Relaxed surfaces of LiIn3Tl2F12 (R-3m)

Miller indices refer to the conventional cell with roughly a = 7.7 Å, c = 19.1 Å. A slab's termination, or an adsorbate's site, needn't be the most stable one. Unless it was free, the lattice is the bulk crystal's, which may come from another functional.

A (0001) slab (48 F, 12 In, 4 Li and 8 Tl atoms), relaxed in r2SCAN with the first 18 atoms held:
72
Lattice="7.7931 0 0 0 13.498 0 0 0 26.5825" pbc="T T F"
F 1.51 0.872 12.197
F 6.283 0.872 12.197
F 3.897 5.006 12.197
F 2.387 7.621 12.197
F 5.406 7.621 12.197
F 0 11.755 12.197
Li 0 0 13.291
Tl 3.897 2.25 13.28
Tl 0 4.499 13.302
Li 3.897 6.749 13.291
Tl 0 8.999 13.28
Tl 3.897 11.248 13.302
F 0 1.743 14.386
F 2.387 5.877 14.386
F 5.406 5.877 14.386
F 3.897 8.492 14.386
F 1.51 12.626 14.386
F 6.283 12.626 14.386
Tl 0 13.208 7.349
Tl 0 6.299 7.538
Li 3.897 2.175 7.773
F 0 10.937 8.249
F 2.392 1.328 8.257
F 5.401 1.328 8.257
F 3.897 3.85 8.328
F 1.437 8.036 8.303
F 6.356 8.036 8.303
F 0 1.709 9.666
F 1.436 12.686 9.708
F 6.357 12.686 9.708
F 2.347 5.859 9.761
F 5.446 5.859 9.761
F 3.897 8.526 9.781
In 3.897 4.554 10.231
In 1.987 7.88 10.241
In 5.806 7.88 10.241
In 1.928 1.138 10.251
In 5.865 1.138 10.251
In 0 11.229 10.251
F 3.897 0.593 10.745
F 0 7.315 10.741
F 2.451 3.094 10.773
F 5.343 3.094 10.773
F 1.459 9.841 10.804
F 6.334 9.841 10.804
F 1.446 3.655 15.809
F 6.347 3.655 15.809
F 0 6.156 15.838
F 2.438 10.406 15.778
F 5.355 10.406 15.778
F 3.897 12.932 15.842
In 1.968 5.611 16.331
In 5.825 5.611 16.331
In 3.897 9.018 16.331
In 1.909 12.367 16.342
In 5.884 12.367 16.342
In 0 2.195 16.351
F 1.55 0.89 16.822
F 6.244 0.89 16.822
F 0 11.721 16.801
F 3.897 5.04 16.916
F 2.461 7.561 16.874
F 5.332 7.561 16.874
F 0 2.899 18.254
F 1.504 5.421 18.325
F 6.289 5.421 18.325
F 3.897 9.31 18.333
F 2.459 12.211 18.279
F 5.334 12.211 18.279
Li 0 4.574 18.809
Tl 3.897 0.45 19.044
Tl 3.897 7.039 19.233

A (0001) slab (24 F, 6 In, 2 Li and 4 Tl atoms), relaxed in r2SCAN with the first 12 atoms held:
36
Lattice="7.7931 0 0 -3.8965 6.749 0 0 0 25.477" pbc="T T F"
F 3.897 0.554 10.818
F 2.428 3.098 10.818
F 5.365 3.098 10.818
F 1.51 0.872 12.197
F 6.283 0.872 12.197
F 3.897 5.006 12.197
Li 0 0 13.291
Tl 3.897 2.25 13.28
Tl 0 4.499 13.302
F 0 1.743 14.386
F -2.387 5.877 14.386
F 2.387 5.877 14.386
Tl 0 0 7.42
Li 3.897 2.25 7.85
F 2.399 1.385 8.286
F 5.394 1.385 8.286
F 3.897 3.979 8.286
F 0 1.667 9.569
F -2.453 5.916 9.569
F 2.453 5.916 9.569
Tl 0 4.499 10.204
In 1.934 1.116 10.31
In 5.859 1.116 10.31
In 3.897 4.516 10.31
F -1.347 3.722 15.332
F 1.347 3.722 15.332
F 0 6.055 15.332
In 0 2.264 16.341
In -1.936 5.617 16.341
In 1.936 5.617 16.341
F 1.58 0.912 16.548
F 6.213 0.912 16.548
F 3.897 4.925 16.548
F 0 2.97 18.145
F -1.325 5.264 18.145
F 1.325 5.264 18.145
